Relaxed structures: Pmmn Ag3Sn(001) on I4/mmm TaNi2(001)

2 cells of Ag3Sn(001) on 6 of TaNi2(001), with [010] along [010]; the film is strained by +4.1% and −1.3% in the plane and −1.8% along its normal. The learned potential PET-MAD placed the film on the substrate, for up to three pairs of terminations. DFT then relaxed up to 6 Å on each side of the interface, with the rest of the substrate held and the rest of the film rigid, and the same atoms of each slab alone.

The interface (36 Ag, 36 Ni, 12 Sn and 18 Ta atoms), relaxed in r2SCAN+rVV10:
102
Lattice="6.2696 0 0 0 9.4045 0 0 0 40.32" pbc="T T F"
Ni 1.562 1.565 7.427
Ni 4.697 1.565 7.427
Ni 1.562 4.7 7.427
Ni 4.697 4.7 7.427
Ni 1.562 7.835 7.427
Ni 4.697 7.835 7.427
Ta 3.13 3.131 8.653
Ta 6.265 3.131 8.653
Ta 3.13 6.266 8.653
Ta 6.265 6.266 8.653
Ta 3.13 9.401 8.653
Ta 6.265 9.401 8.653
Ni 1.565 1.569 10.005
Ni 4.7 1.569 10.005
Ni 1.565 4.704 10.005
Ni 4.7 4.704 10.005
Ni 1.565 7.838 10.005
Ni 4.7 7.838 10.005
Ni 3.133 0.001 11.271
Ni 6.267 0.001 11.271
Ni 3.133 3.136 11.271
Ni 6.267 3.136 11.271
Ni 3.133 6.27 11.271
Ni 6.267 6.27 11.271
Ta 1.567 1.567 12.576
Ta 4.702 1.567 12.576
Ta 1.567 4.702 12.576
Ta 4.702 4.702 12.576
Ta 1.567 7.837 12.576
Ta 4.702 7.837 12.576
Ni 0 0.015 13.896
Ni 3.134 0.016 13.892
Ni 0 3.12 13.896
Ni 3.135 3.118 13.892
Ni 0 6.27 13.876
Ni 3.134 6.27 13.901
Ni 1.592 1.567 15.195
Ni 4.677 1.566 15.195
Ni 1.588 4.671 15.164
Ni 4.68 4.671 15.164
Ni 1.588 7.867 15.164
Ni 4.681 7.867 15.164
Ta -0.001 0.014 16.448
Ta -0.001 3.119 16.447
Ta 6.269 6.269 16.388
Ta 3.134 3.139 16.495
Ta 3.134 6.269 16.51
Ta 3.134 9.398 16.495
Ni 1.486 4.766 17.698
Ni 4.782 4.766 17.698
Ni 1.486 7.77 17.698
Ni 4.781 7.77 17.698
Ni 1.559 1.567 17.817
Ni 4.71 1.568 17.817
Ag 3.133 3.633 19.398
Ag 3.133 8.9 19.399
Sn 6.268 3.697 19.481
Sn 6.268 8.835 19.483
Ag 1.683 6.267 19.945
Ag 4.579 6.267 19.945
Ag 1.574 1.564 20.438
Ag 4.691 1.564 20.439
Ag 1.571 4 21.903
Ag 4.693 4 21.903
Ag 1.572 8.532 21.904
Ag 4.692 8.532 21.904
Sn 3.132 6.266 22.626
Ag 6.267 6.266 22.655
Sn 3.132 1.564 22.773
Ag 6.267 1.563 22.822
Ag 3.131 3.915 24.487
Sn 6.267 3.915 24.491
Ag 3.131 8.617 24.487
Sn 6.267 8.617 24.491
Ag 1.562 1.566 25.294
Ag 4.7 1.562 25.292
Ag 1.562 6.268 25.294
Ag 4.7 6.265 25.292
Ag 1.565 3.913 26.984
Ag 4.698 3.916 26.985
Ag 1.565 8.615 26.984
Ag 4.698 8.619 26.985
Sn 3.131 1.562 27.786
Ag 6.265 1.563 27.789
Sn 3.131 6.264 27.786
Ag 6.265 6.266 27.789
Ag 3.131 3.914 29.573
Sn 6.264 3.915 29.562
Ag 3.131 8.616 29.573
Sn 6.264 8.617 29.562
Ag 1.607 1.564 30.324
Ag 4.651 1.566 30.326
Ag 1.607 6.266 30.324
Ag 4.651 6.268 30.326
Ag 1.609 3.92 32.09
Ag 4.654 3.92 32.093
Ag 1.609 8.622 32.09
Ag 4.654 8.622 32.093
Ag 6.266 1.567 32.656
Ag 6.266 6.269 32.656
Sn 3.127 1.573 32.918
Sn 3.127 6.275 32.918

The strained slab of Pmmn Ag3Sn(001) alone (36 Ag and 12 Sn atoms), relaxed in r2SCAN+rVV10:
48
Lattice="6.2696 0 0 0 9.4045 0 0 0 26.88" pbc="T T F"
Sn 6.261 3.913 6.714
Sn 6.261 8.615 6.712
Ag 3.129 3.912 6.953
Ag 3.129 8.615 6.955
Ag 1.502 1.562 7.501
Ag 4.753 1.562 7.502
Ag 1.502 6.264 7.5
Ag 4.752 6.264 7.503
Ag 1.507 3.912 9.264
Ag 4.749 3.912 9.267
Ag 1.504 8.614 9.265
Ag 4.751 8.614 9.267
Sn 3.128 1.56 9.956
Ag 6.263 1.561 10.027
Sn 3.128 6.263 9.956
Ag 6.264 6.261 10.027
Ag 3.129 3.91 11.79
Sn 6.264 3.91 11.795
Ag 3.129 8.612 11.79
Sn 6.264 8.612 11.795
Ag 1.559 1.561 12.597
Ag 4.697 1.558 12.596
Ag 1.559 6.263 12.597
Ag 4.697 6.26 12.596
Ag 1.563 3.908 14.288
Ag 4.695 3.912 14.288
Ag 1.563 8.61 14.288
Ag 4.695 8.614 14.288
Sn 3.128 1.557 15.089
Ag 6.262 1.558 15.093
Sn 3.128 6.26 15.089
Ag 6.262 6.261 15.093
Ag 3.128 3.909 16.876
Sn 6.261 3.91 16.866
Ag 3.128 8.611 16.876
Sn 6.261 8.612 16.866
Ag 1.604 1.559 17.628
Ag 4.648 1.561 17.63
Ag 1.604 6.262 17.628
Ag 4.648 6.263 17.63
Ag 1.606 3.915 19.393
Ag 4.651 3.915 19.396
Ag 1.606 8.617 19.393
Ag 4.651 8.617 19.396
Ag 6.263 1.562 19.96
Ag 6.263 6.264 19.96
Sn 3.125 1.568 20.221
Sn 3.125 6.27 20.221
